Relaxed point defects in CaYPd6 (P4/mmm)

Each is one defect in a periodic cell, named by the atoms that it adds and removes. Nearby atoms may have rearranged, and its site needn't be the most stable one. Unless it was free, the lattice is the bulk crystal's, which may come from another functional.

One interstitial H atom (Ca2HPd12Y2), relaxed in r2SCAN with the lattice free:
17
Lattice="4.1041 0.0003 -0.0002 0.0003 4.1041 0.0002 -0.0009 0.0009 16.4333" pbc="T T T"
Ca 0.02 0.085 2.02
Pd 2.074 2.135 2.01
Pd 2.068 0.091 4.071
Pd 0.014 2.141 4.072
Y 0.014 0.091 6.085
Pd 2.065 2.143 6.1
Pd 2.066 0.091 8.136
Pd 0.014 2.143 8.136
Y 0.014 0.091 10.181
Pd 2.066 2.143 10.176
Pd 2.066 0.092 12.198
Pd 0.012 2.142 12.198
Pd 2.07 2.139 14.243
Ca 0.015 0.09 14.257
H 1.85 2.359 16.066
Pd 2.072 0.098 16.362
Pd 0.007 2.137 16.362
